Relaxed structures from a DFT study of Ta on Ga's site in GaAlAs2 (P-4m2)

They can include metastable forms and reference structures, such as a clean host or a free molecule. Learned potentials proposed many of the starting structures, and made any amorphous part.

A periodic cell (Al12As24Ga11Ta, charge +2), relaxed in r2SCAN:
48
Lattice="-4.0142 -8.0284 -5.6691 4.0142 -8.0284 5.6691 -8.0284 4.0142 5.6691" pbc="T T T"
Ta -4.02 -8.02 -5.644
Al -6.066 -6.03 -2.802
As -2.026 -12.034 -1.423
As -6.014 -8.036 -1.419
As -2.009 -8.024 -1.413
As -6.02 -4.013 -1.431
As -2.026 -4.008 -1.422
Ga -4.015 -8.03 0.009
Ga -4.024 -4.037 0.01
Ga -7.96 -4.025 0.065
As -0.001 -13.981 1.418
As -4.008 -10.04 1.419
As -0.005 -10.016 1.428
As -8.019 -6.046 1.423
As -4.009 -6.031 1.417
As 0 -6.034 1.422
As -0.006 -2.054 1.415
As -8.018 -1.995 1.419
As -4.023 -2.022 1.411
Al -6.024 -9.994 2.796
Al -2.013 -10.039 2.833
Al -6.005 -6.017 2.827
Al -2.009 -6.013 2.826
Al -6.016 -2.028 2.835
Al -9.992 -6.006 2.857
Al -9.99 -2.012 2.856
Al -2.062 -2.012 2.866
As -5.997 -8.025 4.231
As -2.011 -8.026 4.22
As -6.018 -4.024 4.242
As -2.003 -4.022 4.242
As -6.004 -0.014 4.23
As -6.01 -12.048 4.251
As 1.976 -8.022 4.253
Ga -8.017 -7.939 5.594
Ga -8.018 -0.077 5.599
Ga -4.002 -8.027 5.661
Ga -0.086 -8.029 5.723
Ga -8.013 -4.01 5.655
Ga -4.011 -4.012 5.651
Ga -0.013 -4.001 5.671
Ga -4.009 -0.009 5.662
As -4.014 -6.018 7.066
As -0.008 -6.005 7.09
As -4.012 -2.016 7.072
Al -6.006 -6.06 8.466
Al -2.024 -6.07 8.471
Al -6.006 -1.954 8.468

A periodic cell (Al12As24Ga11Ta, atomic moments summing to 1.3 μB), relaxed in r2SCAN:
48
Lattice="-4.0142 -8.0284 -5.6691 4.0142 -8.0284 5.6691 -8.0284 4.0142 5.6691" pbc="T T T"
Ta -4.019 -8.026 -5.656
Al -6.036 -6.006 -2.808
As -2.01 -12.056 -1.425
As -6.022 -8.027 -1.423
As -1.998 -8.022 -1.436
As -6.008 -4 -1.413
As -1.999 -3.998 -1.421
Ga -4.002 -8.024 -0.015
Ga -8.002 -4.013 0.008
Ga -4 -4.009 0.006
As -3.999 -10.029 1.397
As -0.009 -10.028 1.406
As -8.023 -6.024 1.419
As -4.011 -6.023 1.413
As -0.012 -6.029 1.406
As -8.024 -2.005 1.422
As -4.015 -2.003 1.422
As 0.003 -13.977 1.469
As 0 -2.074 1.472
Al -6.002 -10.022 2.804
Al -2.007 -10.036 2.83
Al -6.016 -6.021 2.829
Al -2.01 -6.022 2.832
Al -6.018 -2.011 2.834
Al -10.015 -6.035 2.852
Al -10.014 -1.985 2.851
Al -2.025 -2.024 2.862
As -5.967 -12.044 4.198
As -6.024 -8.03 4.229
As -2.028 -8.032 4.236
As 1.945 -8.032 4.2
As -6.022 -4.018 4.241
As -6.015 -0.004 4.235
As -2.02 -4.031 4.259
Ga -8.029 -8.005 5.651
Ga -4.026 -8.034 5.662
Ga -0.034 -8.032 5.669
Ga -8.029 -4.014 5.661
Ga -4.023 -4.022 5.678
Ga -0.001 -4.017 5.664
Ga -8.019 -0.021 5.657
Ga -4.014 0 5.666
As -4.018 -6.033 7.084
As 0.008 -6.026 7.08
As -4.016 -2.007 7.083
Al -6.034 -6.038 8.475
Al -1.995 -6.039 8.479
Al -6.035 -1.993 8.474

A periodic cell (Al12As24Ga11Ta, charge -2), relaxed in r2SCAN:
48
Lattice="-4.0142 -8.0284 -5.6691 4.0142 -8.0284 5.6691 -8.0284 4.0142 5.6691" pbc="T T T"
Al -2.039 -10.077 -2.852
Al -2.051 -6.058 -2.898
Al -6.055 -6.038 -2.901
As -1.961 -8.056 -1.465
As -6.01 -8.037 -1.457
As -1.95 -4.06 -1.466
As -5.95 -4.03 -1.452
As -2.008 -12.06 -1.412
Ga -3.971 -8.012 -0.068
Ga 0.019 -8.206 0.05
Ga 0.007 -4.219 0.023
Ga -7.908 -4.002 0.025
Ga -3.942 -3.993 -0.039
Ga 0.003 -12.103 0.083
As -0.038 -14.275 1.316
As 0.013 -2.139 1.32
As -3.918 -9.999 1.353
As -0.003 -6.174 1.425
As -8.035 -6.047 1.39
As -3.994 -6.016 1.389
As -8.023 -1.986 1.401
As -4.011 -1.995 1.415
As 0.209 -10.109 1.563
Al -5.949 -9.931 2.703
Al -1.899 -10.042 2.802
Al -2.001 -6.058 2.837
Al -6.018 -6.013 2.798
Al -6.024 -1.994 2.819
Al -1.962 -2.017 2.795
As -5.835 -11.793 4.231
As -2.037 -8.06 4.239
As -6.086 -8.019 4.177
As -6.047 -4.014 4.202
As -1.977 -4.021 4.207
As -6.043 -0.028 4.241
As 1.738 -7.881 4.309
Ga -4.068 -8.068 5.562
Ga -4.01 -4.025 5.58
Ga -4.021 -0.025 5.625
Ga -0.005 -4.08 5.723
Ga -0.173 -7.873 5.859
As -4.012 -6.048 6.903
As -4.003 -2.038 7.049
As -0.247 -5.93 7.345
Al -6.021 -1.977 8.471
Al -5.489 -5.884 8.837
Al -2.691 -5.877 8.955
Ta -4.02 -4.283 10.94

A periodic cell (Al12As24Ga11Ta, charge -2, atomic moments summing to 1.2 μB), relaxed in r2SCAN:
48
Lattice="-4.0142 -8.0284 -5.6691 4.0142 -8.0284 5.6691 -8.0284 4.0142 5.6691" pbc="T T T"
Al -2.002 -10.047 -2.788
Al -5.998 -6.017 -2.805
Al -1.995 -5.998 -2.791
As -1.988 -12.082 -1.434
As -6.015 -8.019 -1.399
As -1.99 -8.019 -1.42
As -5.994 -3.994 -1.419
As -1.976 -3.976 -1.427
Ga 0.012 -12.098 0.037
Ga -8.031 -8.018 0.001
Ga -3.987 -8.018 0.014
Ga -0.008 -8.026 0.019
Ga -8.032 -4.004 -0.023
Ga -3.982 -3.99 0.004
Ga 0.021 -3.959 0.049
As -4.001 -10.037 1.398
As -0.011 -10.047 1.368
As -8.044 -6.013 1.426
As -4.016 -6.005 1.422
As -0.02 -6.013 1.373
As -8.04 -2.01 1.429
As -4.008 -1.998 1.439
As 0.022 -14.086 1.488
As 0.012 -1.97 1.497
Al -6.011 -10.046 2.8
Al -1.989 -10.031 2.823
Al -6.034 -6.032 2.832
Al -1.998 -6.033 2.829
Al -6.027 -1.994 2.837
Al -1.994 -2.003 2.872
As 1.914 -8.039 4.126
As -6.008 -12.045 4.191
As -6.034 -8.046 4.216
As -2.024 -8.036 4.244
As -6.038 -4.015 4.235
As -2.007 -4.034 4.25
As -6.021 0.013 4.232
Ta 3.953 -8.032 5.627
Ga -4.032 -8.043 5.656
Ga 0 -8.035 5.666
Ga -4.022 -4.029 5.659
Ga 0.02 -4.033 5.668
As -4.021 -6.032 7.072
As 0.022 -6.037 7.09
As -4.025 -2.012 7.066
Al -6.046 -6.039 8.455
Al -1.994 -6.019 8.478
Al -6.05 -2.003 8.458

A periodic cell (Al12As24Ga11Ta, charge -4), relaxed in r2SCAN:
48
Lattice="-4.0142 -8.0284 -5.6691 4.0142 -8.0284 5.6691 -8.0284 4.0142 5.6691" pbc="T T T"
Al -2.13 -9.993 -2.925
Al -2.144 -6.041 -2.918
Al -5.92 -5.912 -2.835
As -5.974 -7.992 -1.474
As -2.006 -11.947 -1.45
As -1.974 -8.018 -1.448
As -2.028 -4.093 -1.426
As -6.032 -3.942 -1.382
Ga -8.159 -3.972 -0.072
Ga -3.968 -12.054 0.02
Ga -3.978 -8.022 -0.003
Ga -4.012 -3.988 0.031
Ga -0.032 -11.988 0.063
Ga 0.006 -8.045 0.133
Ga -0.043 -4.061 0.08
As -0.078 -14.145 1.222
As -0.069 -1.888 1.222
As -3.94 -10.028 1.424
As -8.069 -5.993 1.379
As -3.968 -6.012 1.444
As -8.099 -1.978 1.403
As 0.185 -10.068 1.54
As 0.19 -6.01 1.524
As -4.029 -2.101 1.601
Al -5.989 -10.063 2.807
Al -6.034 -6.019 2.807
Al -1.904 -2.059 2.841
Al -1.905 -9.957 2.854
Al -1.901 -6.122 2.866
Al -6.104 -1.994 2.862
As 1.037 -8.013 3.814
As -6.096 -8.029 4.201
As -1.951 -4.064 4.244
As -6.082 0.044 4.229
As -6.245 -11.983 4.28
As -6.072 -4.019 4.252
As -1.921 -8.053 4.366
Ta 3.111 -8.019 5.057
Ga -4.023 -8.036 5.535
Ga -3.991 -4.018 5.618
Ga -4.006 0.037 5.578
Ga 0.888 -8.013 6.391
As -3.981 -6.05 6.989
As -3.933 -1.964 6.978
As 0 -5.909 7.254
Al -2.078 -5.919 8.541
Al -5.573 -5.957 8.851
Al -5.508 -2.061 8.874

A periodic cell (Al12As24Ga11Ta, charge -4, atomic moments summing to 1.1 μB), relaxed in r2SCAN:
48
Lattice="-4.0142 -8.0284 -5.6691 4.0142 -8.0284 5.6691 -8.0284 4.0142 5.6691" pbc="T T T"
Al -2.073 -10.016 -2.869
Al -2.107 -6 -2.894
Al -5.944 -5.922 -2.852
As -2.021 -12.015 -1.457
As -5.975 -7.986 -1.471
As -1.979 -7.995 -1.444
As -1.998 -4.016 -1.429
As -6.021 -3.95 -1.394
Ga -8.122 -3.986 -0.059
Ga -3.987 -12.054 0.008
Ga -0.068 -12.01 0.022
Ga -3.983 -8.014 0.001
Ga -4.006 -3.977 0.013
Ga -0.003 -7.978 0.112
Ga -0.013 -4.031 0.103
As -0.044 -14.106 1.267
As -0.004 -1.881 1.311
As 0.04 -10.055 1.444
As -3.968 -10.027 1.412
As -8.055 -6.005 1.389
As -3.971 -5.998 1.43
As -8.093 -1.979 1.4
As 0.191 -5.997 1.552
As -4.03 -2.096 1.572
Al -6.002 -10.069 2.803
Al -6.03 -6.02 2.807
Al -1.925 -2.04 2.836
Al -1.976 -9.936 2.881
Al -1.921 -6.121 2.862
Al -6.09 -1.994 2.851
As 1.126 -8.068 3.923
As -6.127 -8.031 4.192
As -1.964 -4.059 4.233
As -6.068 -4.019 4.25
As -6.068 0.04 4.228
As -6.183 -12.002 4.268
As -1.966 -8.032 4.38
Ta 3.326 -8.019 5.193
Ga -4.068 -8.038 5.536
Ga -3.993 -4.014 5.623
Ga -4 0.033 5.585
Ga 0.991 -8.036 6.412
As -4.011 -6.036 7.027
As -3.944 -1.971 6.983
As -0.001 -5.935 7.2
Al -2.052 -5.94 8.52
Al -5.901 -5.973 8.571
Al -5.452 -2.156 8.916

A periodic cell (Al12As24Ga11Ta, charge -3, atomic moments summing to 0.5 μB), relaxed in r2SCAN:
48
Lattice="-4.0142 -8.0284 -5.6691 4.0142 -8.0284 5.6691 -8.0284 4.0142 5.6691" pbc="T T T"
Al -2.107 -9.975 -2.907
Al -2.125 -6.041 -2.91
Al -5.922 -5.913 -2.821
As -2.017 -11.943 -1.452
As -5.967 -7.992 -1.462
As -1.976 -8.004 -1.43
As -2.016 -4.088 -1.414
As -6.027 -3.949 -1.367
Ga -8.003 -7.986 -0.07
Ga -3.973 -12.043 0.029
Ga -0.039 -12.043 0.02
Ga -3.978 -8.017 0.01
Ga -8.134 -3.98 -0.036
Ga -4.01 -3.992 0.045
Ga 0.015 -8.012 0.111
Ga -0.015 -4.004 0.073
As -0.075 -14.156 1.243
As -0.058 -1.851 1.26
As -3.949 -10.024 1.435
As -8.054 -5.996 1.399
As -8.084 -1.979 1.414
As 0.076 -10.087 1.454
As -3.96 -6.012 1.453
As 0.168 -5.974 1.512
As -4.014 -2.099 1.597
Al -5.985 -10.064 2.826
Al -6.021 -6.021 2.82
Al -1.941 -9.955 2.886
Al -1.911 -6.109 2.884
Al -1.908 -2.058 2.862
Al -6.086 -1.997 2.866
As 1.148 -8.051 3.766
As -6.067 -8.031 4.218
As -6.052 0.04 4.234
As -6.218 -11.998 4.298
As -1.96 -4.06 4.268
As -6.053 -4.02 4.261
As -1.89 -8.037 4.385
Ta 3.177 -8.014 5.079
Ga -4 -8.034 5.564
Ga -3.998 -4.013 5.652
Ga 0.887 -8.034 6.353
As -3.979 -6.046 7.039
As -3.93 -1.958 7.007
As 0.022 -5.92 7.231
Al -2.033 -5.935 8.54
Al -5.847 -6.074 8.607
Al -5.658 -2.004 8.744

A periodic cell (Al12As24Ga11Ta, charge -3, atomic moments summing to 1.7 μB), relaxed in r2SCAN:
48
Lattice="-4.0142 -8.0284 -5.6691 4.0142 -8.0284 5.6691 -8.0284 4.0142 5.6691" pbc="T T T"
Al -2.019 -10.047 -2.825
Al -2.017 -5.962 -2.829
Al -6.011 -5.917 -2.792
As -2.024 -12.082 -1.46
As -6.028 -8.005 -1.45
As -2.016 -8.007 -1.456
As -6.013 -3.942 -1.372
As -2.016 -3.941 -1.441
Ga -0.019 -12.085 -0.028
Ga -8.015 -7.996 -0.023
Ga -4.024 -8.013 -0.006
Ga -0.034 -8.034 0.007
Ga -8.076 -3.971 -0.025
Ga -4.004 -3.969 0.022
Ga -0.021 -3.952 0.002
As -0.07 -10.076 1.349
As -0.065 -5.981 1.345
As -4.015 -10.034 1.397
As -8.048 -5.993 1.411
As -4.012 -6.001 1.416
As -8.052 -1.97 1.417
As -0.006 -14.011 1.472
As -4.021 -2.064 1.526
As -0.006 -2.012 1.482
Al -6.025 -10.069 2.814
Al -6.037 -6.018 2.813
Al -6.055 -1.99 2.844
Al -2.021 -9.956 2.87
Al -2.011 -6.099 2.878
Al -2 -2.071 2.89
As 1.727 -8.011 3.919
As -6.033 -8.036 4.202
As -6.058 -4.013 4.245
As -6.036 0.033 4.236
As -6.132 -12.014 4.29
As -1.836 -8.033 4.334
As -2.009 -4.065 4.284
Ga -3.941 -8.037 5.548
Ta 3.664 -8.016 5.624
Ga -4.031 -4.029 5.673
Ga 0.009 -4.048 5.688
Ga 1.134 -8.028 6.411
As -4.027 -6.057 7.047
As -4.015 -1.983 7.04
As -0.006 -5.961 7.18
Al -6.064 -6.03 8.384
Al -6.06 -1.978 8.378
Al -2.038 -5.955 8.515

A periodic cell (Al12As24Ga11Ta, charge -1, atomic moments summing to 0.8 μB), relaxed in r2SCAN:
48
Lattice="-4.0142 -8.0284 -5.6691 4.0142 -8.0284 5.6691 -8.0284 4.0142 5.6691" pbc="T T T"
Al -2.003 -10.054 -2.813
Al -6.016 -6.019 -2.809
As -1.996 -12.066 -1.432
As -6.024 -8.031 -1.411
As -1.995 -8.029 -1.43
As -5.995 -4.006 -1.416
As -1.981 -4.003 -1.432
Ga 0.004 -12.071 0.032
Ga -3.998 -8.027 -0.009
Ga -0.01 -8.037 0.01
Ga -8.007 -4.018 -0.009
Ga -3.981 -4.008 0.005
Ga 0.019 -4.005 0.03
As -3.996 -10.032 1.396
As -0.013 -10.04 1.392
As -8.032 -6.029 1.421
As -4.014 -6.025 1.418
As -0.018 -6.036 1.393
As -8.028 -2.013 1.419
As -4.013 -2.006 1.433
As 0.006 -14.069 1.471
As -0.002 -2.003 1.463
Al 1.983 -10.065 2.8
Al -6 -10.023 2.804
Al -1.998 -10.036 2.832
Al -6.027 -6.032 2.834
Al -2.005 -6.035 2.833
Al 1.979 -6.013 2.803
Al -6.025 -2.011 2.839
Al -10.018 -1.996 2.855
Al -2.005 -2.017 2.861
As -5.968 -12.05 4.176
As -6.037 -8.038 4.228
As -2.032 -8.038 4.247
As 1.933 -8.044 4.175
As -6.031 -4.023 4.244
As -6.018 -0.007 4.234
As -2.015 -4.033 4.253
Ga -4.036 -8.04 5.661
Ga -0.025 -8.037 5.669
Ga -4.02 -4.03 5.675
Ga 0.013 -4.023 5.659
Ga -4.019 -0.006 5.671
As -4.021 -6.039 7.085
As 0.018 -6.033 7.08
As -4.021 -2.014 7.085
Al -1.987 -6.049 8.476
Ta -4.025 -4.019 11.303

A periodic cell (Al12As24Ga11Ta, charge -1, atomic moments summing to 1.7 μB), relaxed in r2SCAN:
48
Lattice="-4.0142 -8.0284 -5.6691 4.0142 -8.0284 5.6691 -8.0284 4.0142 5.6691" pbc="T T T"
Ta -4.01 -8.03 -5.622
Al -1.994 -10.055 -2.797
Al -6.025 -6.007 -2.806
Al -1.99 -5.991 -2.797
As -1.997 -12.079 -1.426
As -6.021 -8.021 -1.417
As -1.996 -8.021 -1.428
As -6.023 -3.992 -1.408
As -1.999 -3.976 -1.418
Ga -8.03 -8.021 -0.004
Ga -3.999 -8.022 -0.003
Ga -0.001 -8.026 -0.003
Ga -8.04 -4.001 -0.001
Ga -4.005 -3.994 0.005
Ga 0.005 -4.006 0.007
As -4.003 -10.039 1.391
As -0.008 -10.035 1.391
As -8.037 -6.016 1.424
As -4.013 -6.012 1.411
As -0.012 -6.023 1.394
As -8.035 -2.002 1.429
As -4.009 -1.994 1.422
As 0.011 -13.988 1.507
As 0.002 -2.068 1.513
Al -6.011 -10.04 2.792
Al -2.006 -10.037 2.824
Al -6.023 -6.024 2.824
Al -2.007 -6.028 2.828
Al -6.018 -1.999 2.829
Al -2.018 -2.015 2.868
As -5.99 -12.043 4.177
As -6.028 -8.039 4.218
As -2.018 -8.037 4.231
As 1.983 -8.035 4.187
As -6.029 -4.015 4.232
As -6.023 0.009 4.231
As -2.021 -4.037 4.253
Ga 0.01 -8.034 5.644
Ga -8.022 -8.037 5.671
Ga -4.024 -8.04 5.651
Ga -4.026 -4.032 5.666
Ga 0.003 -4.034 5.661
As -4.023 -6.037 7.072
As 0.017 -6.039 7.078
As -4.023 -2.012 7.066
Al -6.033 -6.017 8.468
Al -1.996 -6.024 8.468
Al -6.034 -2.018 8.469

A periodic cell (Al12As24Ga11Ta, charge +1, atomic moments summing to 0.7 μB), relaxed in r2SCAN:
48
Lattice="-4.0142 -8.0284 -5.6691 4.0142 -8.0284 5.6691 -8.0284 4.0142 5.6691" pbc="T T T"
Ta -4.023 -8.026 -5.658
Al -6.047 -6.02 -2.808
As -2.022 -12.042 -1.431
As -6.013 -8.033 -1.421
As -2.009 -8.027 -1.425
As -5.998 -4.009 -1.425
As -2.01 -4.007 -1.44
Ga -4.01 -8.029 0.005
Ga -7.96 -4.015 0.037
Ga -4 -4.02 0.002
As -0.004 -13.975 1.422
As -4.007 -10.038 1.418
As -0.009 -10.016 1.418
As -8.015 -6.033 1.421
As -4.007 -6.023 1.413
As -0.007 -6.042 1.414
As 0.001 -2.08 1.414
As -8.018 -1.998 1.424
As -4.016 -2.014 1.417
Al -6.02 -10.012 2.811
Al -2.01 -10.034 2.838
Al -10.007 -6.017 2.845
Al -6.007 -6.019 2.828
Al -2.01 -6.021 2.831
Al -10.007 -2.01 2.845
Al -6.013 -2.02 2.835
Al -2.035 -2.012 2.854
As -6.017 -8.025 4.232
As -2.033 -8.027 4.236
As 1.935 -8.024 4.247
As -6.02 -4.021 4.24
As -2.007 -4.021 4.242
As -6.007 -0.011 4.233
As -5.965 -12.046 4.256
Ga -8.03 -7.967 5.625
Ga -8.024 -0.066 5.622
Ga -4.023 -8.028 5.666
Ga -0.075 -8.028 5.702
Ga -8.022 -4.015 5.656
Ga -4.014 -4.013 5.659
Ga -0.008 -4.007 5.668
Ga -4.008 -0.004 5.666
As -4.016 -6.017 7.077
As -0.005 -6.011 7.093
As -4.013 -2.013 7.081
Al -6.019 -6.039 8.471
Al -2.015 -6.049 8.485
Al -6.021 -1.979 8.474

A periodic cell (Al24As48Ga23Ta, charge -1, atomic moments summing to 0.8 μB), relaxed in r2SCAN:
96
Lattice="8.0284 0 -11.3381 4.0142 12.0426 -5.6691 8.0284 4.0142 11.3381" pbc="T T T"
Al 10.033 6.02 -14.165
Al 10.025 10.023 -14.148
As 10.037 12.046 -12.754
As 14.049 12.04 -12.765
As 10.031 8.022 -12.745
Ga 8.028 4.063 -11.338
Ga 12.049 8.017 -11.332
Ga 12.047 12.031 -11.335
As 8.031 2.072 -9.878
As 12.046 6.013 -9.909
As 8.032 6.055 -9.907
As 8.041 10.046 -9.918
As 12.052 10.033 -9.908
As 16.049 14.051 -9.922
Al 6.007 2.019 -8.483
Al 10.056 2.018 -8.487
Al 6.021 6.024 -8.5
Al 10.045 6.021 -8.502
Al 10.048 10.038 -8.503
Al 14.055 10.038 -8.5
As 6.013 4.026 -7.081
As 10.048 4.026 -7.076
As 6.017 8.031 -7.091
As 10.033 8.034 -7.096
As 14.05 8.034 -7.092
As 6.069 12.046 -7.133
As 10.068 12.049 -7.094
As 14.063 12.045 -7.083
Ga 4.016 0.007 -5.67
Ga 8.029 4.002 -5.667
Ga 12.05 4.029 -5.662
Ga 4.018 8.001 -5.663
Ga 8.025 8.021 -5.674
Ga 12.037 8.048 -5.686
Ga 8.062 12.02 -5.671
Ga 16.072 12.031 -5.664
Ga 12.06 12.057 -5.668
As 4.026 2.019 -4.25
As 12.032 6.051 -4.253
As 8.032 2.002 -4.239
As 4.015 6.006 -4.234
As 8.03 6.021 -4.246
As 4.02 9.988 -4.207
As 8.034 10.021 -4.232
As 12.046 10.048 -4.246
As 16.062 10.03 -4.24
As 16.062 14.041 -4.234
As 12.047 14.063 -4.239
Al 2.015 2.022 -2.847
Al 6.033 2.01 -2.83
Al 10.031 2.006 -2.828
Al 6.031 6.019 -2.83
Al 10.027 6.028 -2.831
Al 14.043 6.038 -2.849
Al 6.043 10.013 -2.814
Al 10.036 10.028 -2.832
Al 14.057 10.038 -2.835
Al 14.06 14.047 -2.832
As 14 4.021 -1.468
As 1.999 4.021 -1.42
As 6.014 4.017 -1.415
As 10.01 4.022 -1.424
As 6.04 8.017 -1.401
As 10.046 8.03 -1.41
As 14.056 8.038 -1.424
As 10.032 12.04 -1.424
As 14.049 12.045 -1.421
Ga 4.004 3.999 0
Ga 8.016 4.025 0
Ga 12.015 4.001 0.001
Ta 16.056 4.024 -0.009
Ga 8.045 8.03 0.013
Ga 12.055 8.014 0.006
Ga 8.022 12.047 -0.012
Ga 12.04 12.029 -0.002
Ga 16.054 12.06 -0.003
As 4.019 2.003 1.427
As 8.031 6.025 1.438
As 12.044 6.019 1.435
As 8.036 10.047 1.427
As 12.047 10.03 1.43
As 12.045 14.042 1.425
Al 6.018 2.005 2.835
Al 6.017 6.018 2.842
Al 10.046 6.019 2.84
Al 10.046 10.035 2.839
Al 10.031 14.036 2.818
Al 14.059 14.039 2.818
As 10.04 4.015 4.25
As 10.037 8.031 4.248
As 10.046 12.043 4.248
As 6.027 4.013 4.253
Ga 8.034 4.006 5.675
Ga 8.028 8.014 5.669
Ga 12.04 8.032 5.667
As 8.03 6.021 7.1

A periodic cell (Al24As48Ga23Ta, charge +2), relaxed in r2SCAN:
96
Lattice="8.0284 0 -11.3381 4.0142 12.0426 -5.6691 8.0284 4.0142 11.3381" pbc="T T T"
As 10.035 8.026 -12.76
As 10.035 12.042 -12.738
As 14.052 12.046 -12.741
Ga 12.04 8.039 -11.335
Ga 12.046 12.042 -11.318
As 8.026 2.034 -9.916
As 8.032 6.027 -9.913
As 12.048 6.03 -9.924
As 8.03 10.037 -9.915
As 12.037 10.036 -9.912
As 16.049 14.053 -9.918
Al 10.086 2.004 -8.467
Al 10.048 6.019 -8.512
Al 10.035 10.022 -8.499
Al 14.047 10.034 -8.507
Al 14.048 14.043 -8.498
As 6.025 4.016 -7.091
As 10.03 4.021 -7.09
As 6.043 8.012 -7.097
As 10.041 8.017 -7.093
As 14.047 8.032 -7.096
As 6.05 12.043 -7.092
As 10.044 12.044 -7.108
As 14.037 12.038 -7.096
Ga 8.027 4.002 -5.665
Ga 12.05 4.009 -5.677
Ga 8.05 8.011 -5.669
Ga 12.049 8.029 -5.674
Ga 12.043 12.046 -5.663
Ga 16.035 12.03 -5.677
Ga 8.116 12.042 -5.609
As 4.019 2.004 -4.252
As 8.037 6.012 -4.254
As 12.034 6.014 -4.256
As 12.039 10.034 -4.257
As 16.051 10.036 -4.253
As 12.039 14.053 -4.252
As 8.028 2.005 -4.241
As 4.018 6.011 -4.246
As 4.015 10.009 -4.25
As 8.034 10.017 -4.247
As 16.047 14.031 -4.246
Al 14.051 6.071 -2.877
Al 14.042 10.048 -2.85
Al 18.055 10.048 -2.852
Al 6.021 2.019 -2.833
Al 6.034 6.024 -2.844
Al 10.037 6.029 -2.834
Al 6.071 10.04 -2.795
Al 10.047 10.036 -2.832
Al 14.034 14.047 -2.833
Al 10.047 14.051 -2.829
Al 18.013 14.057 -2.8
As 2.029 4.028 -1.429
As 6.026 4.024 -1.427
As 10.027 4.017 -1.432
As 14.024 4.018 -1.423
As 6.012 8.021 -1.423
As 10.029 8.032 -1.425
As 14.032 8.04 -1.429
As 10.034 12.042 -1.426
As 14.044 12.041 -1.425
Ga 16.059 8.107 -0.067
Ga 4.035 4.032 0
Ga 8.023 4.018 0.004
Ga 8.027 8.028 -0.004
Ga 12.025 8.041 -0.005
Ga 8.047 12.037 0.009
Ga 12.037 12.034 -0.012
Ga 16.043 12.048 -0.01
Ga 11.961 4.013 0.059
As 4.022 2.024 1.422
As 8.021 6.024 1.414
As 12.03 6.038 1.422
As 8.022 10.031 1.417
As 12.035 10.038 1.416
As 12.04 14.053 1.401
Al 6.021 6.029 2.831
Al 10.016 6.027 2.835
Al 10.027 10.025 2.82
Al 14.041 10.022 2.817
Al 10.039 14.002 2.796
Al 14.039 13.998 2.798
Al 13.995 6.012 2.87
As 6.018 4.019 4.236
As 10.028 4.016 4.237
As 10.029 8.032 4.244
As 10.017 12.033 4.242
Ga 8.022 4.018 5.647
Ga 12.044 11.961 5.603
Ga 12.018 4.011 5.667
Ga 8.019 8.041 5.656
Ga 12.031 8.024 5.653
As 8.027 6.022 7.071
Al 10.029 6.072 8.463
Ta 8.028 4.016 11.334

A periodic cell (Al24As48Ga23Ta, atomic moments summing to 1.3 μB), relaxed in r2SCAN:
96
Lattice="8.0284 0 -11.3381 4.0142 12.0426 -5.6691 8.0284 4.0142 11.3381" pbc="T T T"
Al 10.034 6.02 -14.17
Al 10.025 10.024 -14.154
As 10.037 12.045 -12.758
As 14.047 12.04 -12.763
As 10.032 8.021 -12.749
Ga 12.046 8.03 -11.335
Ga 12.043 12.045 -11.339
As 8.031 2.061 -9.883
As 8.031 6.042 -9.911
As 12.046 6.024 -9.915
As 8.04 10.038 -9.927
As 12.049 10.042 -9.916
As 16.05 14.047 -9.928
Al 6.011 2.02 -8.485
Al 10.051 2.019 -8.486
Al 6.024 6.024 -8.503
Al 10.04 6.022 -8.504
Al 6.037 10.023 -8.523
Al 10.041 10.037 -8.508
Al 14.056 10.036 -8.506
Al 14.051 14.047 -8.504
As 6.018 4.025 -7.081
As 10.044 4.025 -7.079
As 6.021 8.03 -7.09
As 10.031 8.033 -7.095
As 14.051 8.031 -7.092
As 6.083 12.043 -7.127
As 10.062 12.045 -7.094
As 14.059 12.043 -7.09
Ga 8.03 4.016 -5.667
Ga 12.048 4.022 -5.663
Ga 4.014 7.994 -5.669
Ga 8.028 8.032 -5.672
Ga 12.038 8.038 -5.681
Ga 8.068 12.041 -5.665
Ga 12.058 12.047 -5.668
Ga 16.063 12.042 -5.669
As 4.026 2.013 -4.26
As 12.033 6.04 -4.256
As 8.031 2.011 -4.247
As 4.013 6.006 -4.237
As 8.029 6.028 -4.248
As 4.019 9.98 -4.21
As 8.036 10.036 -4.243
As 12.046 10.041 -4.25
As 16.058 10.04 -4.245
As 12.045 14.056 -4.246
As 16.059 14.051 -4.246
Al 2.023 2.023 -2.854
Al 14.037 6.037 -2.853
Al 6.024 2.009 -2.835
Al 6.025 6.018 -2.833
Al 10.034 6.026 -2.834
Al 6.039 10.017 -2.816
Al 10.042 10.032 -2.834
Al 14.05 10.036 -2.836
Al 14.052 14.048 -2.836
As 13.99 4.016 -1.459
As 2.006 4.017 -1.42
As 6.015 4.013 -1.418
As 10.014 4.017 -1.426
As 6.033 8.017 -1.405
As 10.039 8.029 -1.416
As 14.049 8.033 -1.422
As 10.037 12.041 -1.423
As 14.047 12.043 -1.422
Ga 4.01 4.013 0.001
Ga 8.017 4.018 0
Ga 12.007 4.016 0.004
Ga 8.038 8.024 0.011
Ga 12.045 8.031 0.003
Ga 16.055 8.064 -0.003
Ga 8.025 12.041 -0.011
Ga 12.041 12.042 -0.001
Ga 16.053 12.048 -0.003
As 4.02 2.012 1.425
As 8.032 6.021 1.431
As 12.043 6.027 1.426
As 8.033 10.042 1.42
As 12.045 10.04 1.425
As 12.046 14.054 1.42
Al 6.026 2.008 2.836
Al 6.023 6.021 2.837
Al 10.039 6.02 2.838
Al 10.037 10.035 2.834
Al 10.024 14.034 2.814
As 10.037 4.013 4.247
As 10.033 8.03 4.248
As 10.037 12.041 4.246
As 6.024 4.016 4.251
Ga 8.031 4.018 5.668
Ga 12.043 4.013 5.665
Ga 8.026 8.03 5.67
Ga 12.039 8.031 5.667
Ta 12.044 16.055 5.663
As 8.03 6.026 7.092
